Relaxed crystal structures

K2PdAs2 (Cmcm), relaxed in r2SCAN:
{"group": "Cmcm", "cell": {"a": 5.739, "b": 17.5, "c": 5.851}, "sites": [["K", "4c", 0.5, 0.2154, 0.25], ["K", "4c", 0.5, 0.071, 0.75], ["Pd", "4c", 0, 0.9915, 0.25], ["As", "8f", 0, 0.1184, 0.0363]]}

Sn3As2 (R-3m), relaxed in r2SCAN:
{"group": "R-3m", "cell": {"a": 4.128, "c": 26.146}, "sites": [["Sn", "3a", 0, 0, 0], ["Sn", "6c", 0, 0, 0.2095], ["As", "6c", 0, 0, 0.4011]]}

MgSb2As2 (P21/c), relaxed in r2SCAN:
{"group": "P2_1/c", "cell": {"a": 5.632, "b": 5.805, "c": 8.429, "beta": 99.11}, "sites": [["Mg", "2a", 0, 0, 0], ["As", "4e", 0.2088, 0.2968, 0.2498], ["Sb", "4e", 0.6174, 0.1401, 0.4002]]}

La2SbAsTe (P4/nmm), relaxed in r2SCAN:
{"group": "P4/nmm", "origin": 2, "cell": {"a": 4.399, "c": 16.289}, "sites": [["La", "2c", 0.25, 0.25, 0.1663], ["La", "2c", 0.25, 0.25, 0.5901], ["Sb", "2a", 0.75, 0.25, 0], ["As", "2c", 0.25, 0.25, 0.4004], ["Te", "2c", 0.25, 0.25, 0.7861]]}

Sn3As2 (P-3m1), relaxed in r2SCAN:
{"group": "P-3m1", "cell": {"a": 4.19, "c": 20.418}, "sites": [["Sn", "2d", "1/3", "2/3", 0.0305], ["Sn", "2d", "1/3", "2/3", 0.1693], ["As", "2c", 0, 0, 0.2258], ["As", "2d", "1/3", "2/3", 0.3735], ["Sn", "2c", 0, 0, 0.4301]]}

Ge3As2 (P-3m1), relaxed in r2SCAN:
{"group": "P-3m1", "cell": {"a": 3.835, "c": 19.402}, "sites": [["Ge", "2d", "1/3", "2/3", 0.0227], ["Ge", "2d", "1/3", "2/3", 0.1488], ["As", "2c", 0, 0, 0.2055], ["As", "2d", "1/3", "2/3", 0.3805], ["Ge", "2c", 0, 0, 0.4371]]}

Sn2GeAs2 (P-3m1), relaxed in r2SCAN:
{"group": "P-3m1", "cell": {"a": 4.058, "c": 20.18}, "sites": [["Ge", "2d", "1/3", "2/3", 0.02], ["Sn", "2d", "1/3", "2/3", 0.1516], ["As", "2c", 0, 0, 0.2114], ["As", "2d", "1/3", "2/3", 0.3694], ["Sn", "2c", 0, 0, 0.4296]]}

Sn5GeAs4 (P3m1), relaxed in r2SCAN:
{"group": "P3m1", "cell": {"a": 4.133, "c": 20.252}, "sites": [["Ge", "1b", "1/3", "2/3", 0.0254], ["Sn", "1b", "1/3", "2/3", 0.1559], ["As", "1a", 0, 0, 0.2139], ["As", "1b", "1/3", "2/3", 0.3679], ["Sn", "1a", 0, 0, 0.4261], ["Sn", "1a", 0, 0, 0.5666], ["As", "1c", "2/3", "1/3", 0.6249], ["As", "1a", 0, 0, 0.7783], ["Sn", "1c", "2/3", "1/3", 0.8367], ["Sn", "1c", "2/3", "1/3", 0.9771]]}

Sn5GeAs4 (P3m1), relaxed in r2SCAN:
{"group": "P3m1", "cell": {"a": 4.139, "c": 19.947}, "sites": [["Ge", "1b", "1/3", "2/3", 0.0244], ["Sn", "1b", "1/3", "2/3", 0.1569], ["As", "1a", 0, 0, 0.2156], ["As", "1c", "2/3", "1/3", 0.3649], ["Sn", "1a", 0, 0, 0.4239], ["Sn", "1a", 0, 0, 0.5665], ["As", "1b", "1/3", "2/3", 0.6255], ["As", "1a", 0, 0, 0.7739], ["Sn", "1c", "2/3", "1/3", 0.833], ["Sn", "1c", "2/3", "1/3", 0.9756]]}

SnGe2As2 (P-3m1), relaxed in r2SCAN:
{"group": "P-3m1", "cell": {"a": 3.948, "c": 19.755}, "sites": [["Ge", "2d", "1/3", "2/3", 0.0215], ["Sn", "2d", "1/3", "2/3", 0.1556], ["As", "2c", 0, 0, 0.2193], ["As", "2d", "1/3", "2/3", 0.3845], ["Ge", "2c", 0, 0, 0.4381]]}

Sn2GeSbAs (P-3m1), relaxed in r2SCAN:
{"group": "P-3m1", "cell": {"a": 4.176, "c": 20.531}, "sites": [["Ge", "2d", "1/3", "2/3", 0.0185], ["Sn", "2d", "1/3", "2/3", 0.1481], ["As", "2c", 0, 0, 0.2046], ["Sb", "2d", "1/3", "2/3", 0.3625], ["Sn", "2c", 0, 0, 0.4312]]}

Sn4Ge2SbAs3 (P3m1), relaxed in r2SCAN:
{"group": "P3m1", "cell": {"a": 4.116, "c": 20.347}, "sites": [["Ge", "1b", "1/3", "2/3", 0.0192], ["Sn", "1b", "1/3", "2/3", 0.1499], ["As", "1a", 0, 0, 0.2082], ["Sb", "1b", "1/3", "2/3", 0.37], ["Sn", "1a", 0, 0, 0.4407], ["Sn", "1a", 0, 0, 0.5799], ["As", "1c", "2/3", "1/3", 0.6384], ["As", "1a", 0, 0, 0.792], ["Sn", "1c", "2/3", "1/3", 0.8501], ["Ge", "1c", "2/3", "1/3", 0.9808]]}

Sn4Ge2SbAs3 (P3m1), relaxed in r2SCAN:
{"group": "P3m1", "cell": {"a": 4.123, "c": 20.063}, "sites": [["Ge", "1b", "1/3", "2/3", 0.0194], ["Sn", "1b", "1/3", "2/3", 0.1519], ["As", "1a", 0, 0, 0.2108], ["Sb", "1c", "2/3", "1/3", 0.3687], ["Sn", "1a", 0, 0, 0.4403], ["Sn", "1a", 0, 0, 0.5814], ["As", "1b", "1/3", "2/3", 0.6404], ["As", "1a", 0, 0, 0.7894], ["Sn", "1c", "2/3", "1/3", 0.8481], ["Ge", "1c", "2/3", "1/3", 0.9806]]}
